Relaxed crystal structures

Sc2Mo3Ge4 (Pnma), relaxed in r2SCAN:
{"group": "Pnma", "cell": {"a": 6.688, "b": 12.853, "c": 6.896}, "sites": [["Sc", "8d", 0.0105, 0.0906, 0.1733], ["Mo", "4c", 0.1634, 0.25, 0.5029], ["Mo", "8d", 0.1702, 0.6257, 0.343], ["Ge", "4c", 0.0292, 0.25, 0.8778], ["Ge", "4c", 0.3073, 0.25, 0.1525], ["Ge", "8d", 0.1757, 0.0456, 0.5418]]}

Sc2Mo3Si4 (Pnma), relaxed in r2SCAN:
{"group": "Pnma", "cell": {"a": 6.539, "b": 12.628, "c": 6.774}, "sites": [["Sc", "8d", 0.0032, 0.0929, 0.1697], ["Mo", "4c", 0.1652, 0.25, 0.4943], ["Mo", "8d", 0.1708, 0.6236, 0.3334], ["Si", "4c", 0.0329, 0.25, 0.8749], ["Si", "4c", 0.299, 0.25, 0.1383], ["Si", "8d", 0.1642, 0.0449, 0.5372]]}

Sc2Cr3Si4 (Pnma), relaxed in r2SCAN:
{"group": "Pnma", "cell": {"a": 6.481, "b": 12.253, "c": 6.635}, "sites": [["Sc", "8d", 0.0036, 0.0941, 0.1679], ["Cr", "4c", 0.1686, 0.25, 0.497], ["Cr", "8d", 0.1688, 0.6247, 0.3384], ["Si", "4c", 0.0352, 0.25, 0.8656], ["Si", "4c", 0.3023, 0.25, 0.1298], ["Si", "8d", 0.1637, 0.0446, 0.543]]}

Sc2Cr3Si4 (Pnma), no spin, relaxed in r2SCAN:
{"group": "Pnma", "cell": {"a": 6.35, "b": 12.127, "c": 6.505}, "sites": [["Sc", "8d", 0.0066, 0.094, 0.1666], ["Cr", "4c", 0.1702, 0.25, 0.4975], ["Cr", "8d", 0.1694, 0.6239, 0.3378], ["Si", "4c", 0.0339, 0.25, 0.86], ["Si", "4c", 0.3076, 0.25, 0.1308], ["Si", "8d", 0.1618, 0.0478, 0.5444]]}

Sc2Cr3Si4 (Pnma), relaxed in PBEsol:
{"group": "Pnma", "cell": {"a": 6.326, "b": 12.066, "c": 6.459}, "sites": [["Sc", "8d", 0.0075, 0.0931, 0.1665], ["Cr", "4c", 0.169, 0.25, 0.4991], ["Cr", "8d", 0.1698, 0.6245, 0.3404], ["Si", "4c", 0.0326, 0.25, 0.8617], ["Si", "4c", 0.3076, 0.25, 0.1355], ["Si", "8d", 0.1633, 0.0475, 0.5451]]}

Y2Mo3Si4 (P21/c), relaxed in r2SCAN:
{"group": "P2_1/c", "cell": {"a": 6.848, "b": 6.913, "c": 6.736, "beta": 108.86}, "sites": [["Y", "4e", 0.3087, 0.67, 0.9373], ["Mo", "2a", 0, 0, 0], ["Mo", "4e", 0.2497, 0.1624, 0.7512], ["Si", "4e", 0.0056, 0.3686, 0.8726], ["Si", "4e", 0.4093, 0.0454, 0.1307]]}

Y2Mo3Sn4 (P21/c), relaxed in r2SCAN:
{"group": "P2_1/c", "cell": {"a": 7.354, "b": 7.484, "c": 7.333, "beta": 108.74}, "sites": [["Y", "4e", 0.311, 0.6758, 0.9529], ["Mo", "2a", 0, 0, 0], ["Mo", "4e", 0.251, 0.1419, 0.7511], ["Sn", "4e", 0.0101, 0.3568, 0.8634], ["Sn", "4e", 0.4023, 0.0531, 0.1467]]}

Ac2Mo3Si4 (P21/c), relaxed in r2SCAN:
{"group": "P2_1/c", "cell": {"a": 7.587, "b": 6.889, "c": 7.04, "beta": 90.97}, "sites": [["Ac", "4e", 0.3288, 0.6467, 0.8362], ["Mo", "2a", 0, 0, 0], ["Mo", "4e", 0.1801, 0.1807, 0.6731], ["Si", "4e", -0.0171, 0.3704, 0.8726], ["Si", "4e", 0.3534, 0.0953, -0.0345]]}

Y2Mo3Sn4 (Immm), relaxed in r2SCAN:
{"group": "Immm", "cell": {"a": 4.465, "b": 4.54, "c": 40.522}, "sites": [["Y", "4i", 0, 0, 0.1388], ["Y", "4j", 0.5, 0, 0.2169], ["Mo", "2b", 0, 0.5, 0.5], ["Mo", "2d", 0.5, 0, 0.5], ["Mo", "4i", 0, 0, 0.038], ["Mo", "4i", 0, 0, 0.4648], ["Sn", "4j", 0.5, 0, 0.0819], ["Sn", "4j", 0.5, 0, 0.4188], ["Sn", "4i", 0, 0, 0.3436], ["Sn", "4j", 0.5, 0, 0.2935]]}

Y2Mo3Pb4 (Immm), relaxed in r2SCAN:
{"group": "Immm", "cell": {"a": 4.617, "b": 4.624, "c": 41.106}, "sites": [["Y", "4i", 0, 0, 0.1393], ["Y", "4j", 0.5, 0, 0.2159], ["Mo", "2b", 0, 0.5, 0.5], ["Mo", "2d", 0.5, 0, 0.5], ["Mo", "4i", 0, 0, 0.0345], ["Mo", "4i", 0, 0, 0.4683], ["Pb", "4j", 0.5, 0, 0.0808], ["Pb", "4j", 0.5, 0, 0.4197], ["Pb", "4i", 0, 0, 0.3454], ["Pb", "4j", 0.5, 0, 0.2918]]}

Y2Mo3Sn4 (Immm), relaxed in r2SCAN:
{"group": "Immm", "cell": {"a": 4.403, "b": 4.455, "c": 125.925}, "sites": [["Y", "4i", 0, 0, 0.0836], ["Y", "4j", 0.5, 0, 0.1104], ["Y", "4j", 0.5, 0, 0.3504], ["Y", "4i", 0, 0, 0.3243], ["Y", "4i", 0, 0, 0.2148], ["Y", "4j", 0.5, 0, 0.2395], ["Mo", "2a", 0, 0, 0], ["Mo", "2c", 0.5, 0.5, 0], ["Mo", "4j", 0.5, 0, 0.0127], ["Mo", "4j", 0.5, 0, 0.4873], ["Mo", "4i", 0, 0, 0.0251], ["Mo", "4i", 0, 0, 0.475], ["Mo", "4j", 0.5, 0, 0.0378], ["Mo", "4j", 0.5, 0, 0.4622], ["Mo", "4i", 0, 0, 0.0497], ["Mo", "4i", 0, 0, 0.4508], ["Sn", "4j", 0.5, 0, 0.0648], ["Sn", "4j", 0.5, 0, 0.4353], ["Sn", "4i", 0, 0, 0.4101], ["Sn", "4j", 0.5, 0, 0.3943], ["Sn", "4i", 0, 0, 0.1303], ["Sn", "4i", 0, 0, 0.3701], ["Sn", "4j", 0.5, 0, 0.1547], ["Sn", "4i", 0, 0, 0.1707], ["Sn", "4j", 0.5, 0, 0.1949], ["Sn", "4j", 0.5, 0, 0.3045], ["Sn", "4i", 0, 0, 0.2809], ["Sn", "4j", 0.5, 0, 0.2642]]}

Sc2Mo3Sn4 (Immm), relaxed in r2SCAN:
{"group": "Immm", "cell": {"a": 4.299, "b": 4.373, "c": 40.508}, "sites": [["Sc", "4i", 0, 0, 0.1455], ["Sc", "4j", 0.5, 0, 0.2168], ["Mo", "2b", 0, 0.5, 0.5], ["Mo", "2d", 0.5, 0, 0.5], ["Mo", "4i", 0, 0, 0.039], ["Mo", "4i", 0, 0, 0.4614], ["Sn", "4j", 0.5, 0, 0.0887], ["Sn", "4j", 0.5, 0, 0.4122], ["Sn", "4i", 0, 0, 0.3399], ["Sn", "4j", 0.5, 0, 0.289]]}

Y2Mo3Sn4 (Immm), relaxed in PBEsol:
{"group": "Immm", "cell": {"a": 4.377, "b": 4.443, "c": 40.713}, "sites": [["Y", "4i", 0, 0, 0.1413], ["Y", "4j", 0.5, 0, 0.2177], ["Mo", "2b", 0, 0.5, 0.5], ["Mo", "2d", 0.5, 0, 0.5], ["Mo", "4i", 0, 0, 0.038], ["Mo", "4i", 0, 0, 0.4638], ["Sn", "4j", 0.5, 0, 0.0843], ["Sn", "4j", 0.5, 0, 0.4166], ["Sn", "4i", 0, 0, 0.3431], ["Sn", "4j", 0.5, 0, 0.2932]]}
